Relaxed point defects in RbGa3O5 (P212121)

Each is one defect in a periodic cell, named by the atoms that it adds and removes. Nearby atoms may have rearranged, and its site needn't be the most stable one. Unless it was free, the lattice is the bulk crystal's, which may come from another functional.

One interstitial H atom (Ga24HO40Rb8, charge +1), loosely relaxed in r2SCAN:
73
Lattice="-8.282 0 5.1856 -8.282 0 -5.1856 0 -12.494 0" pbc="T T T"
O -8.35 -11.445 -4.462
O -11.02 -6.384 -3.365
O -8.315 -5.153 -3.383
O -6.714 -2.547 -3.066
Rb -8.063 -8.167 -2.752
O -5.294 -5.149 -2.803
Ga -5.799 -1.052 -2.778
Ga -10.946 -1.928 -2.672
Ga -8.572 -11.917 -2.633
Ga -4.465 -6.714 -2.576
Ga -6.837 -4.266 -2.5
Rb -12.061 -10.419 -2.444
Ga -9.931 -5.168 -2.432
O -9.524 -0.884 -2.291
O -10.669 -3.599 -2.016
O -6.825 -12.211 -1.885
O -9.09 -10.412 -1.796
O -12.487 -1.087 -1.846
O -4.188 -1.093 -1.824
O -4.115 -7.259 -0.778
O -9.649 -6.145 -0.812
O -1.389 -6.093 -0.794
O -12.407 -7.298 -0.75
O -7.28 -4.391 -0.743
O -14.132 -9.894 -0.515
O -5.447 -10.049 -0.262
Ga -6.626 -11.518 -0.16
Ga -14.95 -11.439 -0.158
O -7.146 -7.474 -0.196
O -15.402 -7.254 -0.199
Ga -9.699 -10.493 -0.095
H -4.477 -10.47 -0.092
Ga -1.554 -10.512 -0.121
Rb -12.778 -4.213 -0.124
Rb -4.442 -4.115 -0.059
Ga -12.128 -0.541 -0.068
Ga -3.876 -0.521 -0.057
O -3.24 -11.3 0.032
Ga -7.954 -5.861 0.022
Ga -16.266 -5.704 0.013
Rb -8.66 -2.169 0.027
Rb -0.31 -2.046 0.002
O -11.152 -11.551 0.092
Ga -13.898 -8.2 0.104
Ga -5.521 -8.164 0.125
Ga -10.768 -7.3 0.161
Ga -2.483 -7.265 0.159
O -10.1 -8.884 0.633
O -1.839 -8.877 0.589
O -3.057 -1.887 0.741
O -8.184 -11.31 0.796
O -11.558 -2.018 0.774
O -5.574 -0.255 0.754
O -13.823 -0.151 0.756
O -11.056 -6.385 1.796
O -8.311 -5.276 1.797
O -13.474 -8.188 1.878
O -5.072 -8.218 1.865
O -6.609 -2.632 1.985
O -5.328 -5.236 2.338
Rb -12.104 -10.447 2.39
Ga -8.598 -11.967 2.541
Ga -10.981 -1.984 2.488
Ga -5.85 -1.093 2.45
Rb -7.952 -8.332 2.562
Ga -4.424 -6.739 2.649
Ga -6.849 -4.31 2.63
Ga -9.94 -5.2 2.731
O -9.477 -1.007 2.695
O -10.638 -3.623 3.177
O -9.324 -10.528 3.336
O -6.917 -12.333 3.366
O -7.32 -4.259 4.38

One interstitial H atom (Ga24HO40Rb8, charge -1), loosely relaxed in r2SCAN:
73
Lattice="-8.282 0 5.1856 -8.282 0 -5.1856 0 -12.494 0" pbc="T T T"
O -8.245 -11.424 -4.404
O -10.99 -6.416 -3.428
O -8.333 -5.171 -3.444
O -6.571 -2.625 -3.174
O -5.313 -5.248 -2.753
Rb -7.975 -8.254 -2.686
Ga -5.804 -1.077 -2.745
Ga -8.584 -11.99 -2.627
Ga -4.44 -6.803 -2.571
Ga -11.001 -2.005 -2.636
Rb -12.092 -10.429 -2.546
Ga -6.851 -4.316 -2.549
Ga -9.918 -5.216 -2.439
O -9.511 -1.002 -2.423
O -10.642 -3.649 -1.977
O -6.909 -12.374 -1.791
O -9.21 -10.509 -1.831
O -12.491 -1.118 -1.767
O -4.205 -1.059 -1.771
O -12.361 -7.374 -0.808
O -4.086 -7.359 -0.795
O -9.628 -6.217 -0.847
O -7.401 -4.282 -0.818
O -14.172 -9.879 -0.627
O -5.825 -9.915 -0.558
O -7.025 -7.231 -0.29
Ga -6.625 -11.453 -0.152
Ga -14.911 -11.434 -0.167
O -15.38 -7.234 -0.198
Ga -9.724 -10.549 -0.092
Ga -1.445 -10.522 -0.081
Ga -16.307 -5.697 -0.082
Rb -4.522 -4.241 -0.069
Ga -13.885 -8.21 0.047
Rb -12.704 -4.237 -0.029
Rb -8.681 -2.067 0.047
Ga -12.15 -0.529 0.008
Ga -3.858 -0.524 0.006
O -11.251 -11.488 0.135
Ga -5.573 -8.224 0.07
Ga -2.413 -7.253 0.055
Ga -7.988 -5.749 0.051
Rb -0.395 -2.114 0.068
O -2.932 -11.505 0.208
Ga -10.754 -7.337 0.164
O -1.719 -8.842 0.53
O -9.984 -8.898 0.581
O -8.252 -11.455 0.78
O -3.28 -2.008 0.83
O -13.825 -0.11 0.821
O -5.536 -0.136 0.829
O -11.568 -1.979 0.87
H -10.093 -4.265 0.987
O -13.414 -8.259 1.801
O -5.137 -8.208 1.832
O -11.031 -6.521 1.835
O -8.122 -5.404 1.903
O -6.581 -2.652 1.968
Ga -9.992 -4.979 2.436
Ga -5.815 -1.113 2.441
Rb -7.983 -8.274 2.538
O -5.155 -5.16 2.488
Ga -8.584 -12.006 2.571
Rb -12.068 -10.452 2.642
Ga -4.388 -6.767 2.598
Ga -10.996 -2.029 2.593
Ga -6.755 -4.329 2.682
O -9.496 -1.022 2.773
O -6.903 -12.394 3.397
O -9.221 -10.529 3.364
O -10.684 -3.593 3.45
O -9.672 -6.046 4.261
O -7.224 -4.232 4.433

One interstitial H atom (Ga24HO40Rb8, atomic moments summing to 0.6 μB), relaxed in r2SCAN:
73
Lattice="-8.282 0 5.1856 -8.282 0 -5.1856 0 -12.494 0" pbc="T T T"
O -8.228 -11.424 -4.4
O -11.025 -6.402 -3.404
O -8.324 -5.192 -3.391
O -6.565 -2.625 -3.197
O -5.319 -5.238 -2.755
Ga -5.803 -1.074 -2.757
Rb -7.934 -8.3 -2.678
Ga -10.986 -2.008 -2.667
Ga -8.58 -11.99 -2.624
Ga -4.452 -6.79 -2.573
Rb -12.062 -10.458 -2.548
Ga -6.845 -4.29 -2.527
Ga -9.939 -5.209 -2.432
O -9.496 -1.013 -2.438
O -10.687 -3.655 -1.975
O -6.902 -12.383 -1.795
O -9.204 -10.513 -1.816
O -12.476 -1.116 -1.803
O -4.191 -1.085 -1.796
O -12.368 -7.345 -0.8
O -4.081 -7.35 -0.8
O -9.657 -6.149 -0.801
O -1.386 -6.104 -0.824
O -7.377 -4.263 -0.791
O -14.138 -9.894 -0.622
O -5.827 -9.912 -0.602
O -7.036 -7.251 -0.259
Ga -6.612 -11.45 -0.163
Ga -14.895 -11.442 -0.166
O -15.364 -7.255 -0.201
Ga -9.715 -10.54 -0.079
Ga -1.435 -10.535 -0.075
Rb -12.807 -4.219 -0.073
Rb -4.513 -4.241 -0.058
Ga -13.864 -8.229 0.049
Ga -7.974 -5.756 0.012
Ga -16.274 -5.731 0.001
Rb -8.611 -2.003 0.016
Ga -12.131 -0.541 -0.03
Ga -3.841 -0.545 -0.01
Ga -5.564 -8.241 0.055
Ga -2.456 -7.312 0.132
Rb -0.35 -2.046 0.058
O -11.216 -11.517 0.162
O -2.923 -11.524 0.187
Ga -10.758 -7.333 0.158
O -9.992 -8.882 0.597
O -1.72 -8.872 0.59
O -8.228 -11.428 0.788
O -11.512 -2.011 0.8
O -3.221 -2.035 0.78
O -5.524 -0.155 0.799
O -13.804 -0.139 0.797
H -10.311 -3.953 1.205
O -13.372 -8.257 1.795
O -5.095 -8.243 1.807
O -11.04 -6.439 1.807
O -8.258 -5.298 1.832
O -6.582 -2.637 1.974
O -5.285 -5.225 2.44
Ga -5.81 -1.093 2.429
Rb -7.927 -8.305 2.519
Ga -10.987 -1.971 2.534
Ga -8.571 -11.989 2.568
Rb -12.055 -10.464 2.636
Ga -4.425 -6.78 2.604
Ga -9.94 -5.192 2.693
Ga -6.822 -4.302 2.663
O -9.472 -1.023 2.759
O -10.684 -3.632 3.255
O -6.895 -12.386 3.391
O -9.214 -10.518 3.369
O -7.342 -4.253 4.399
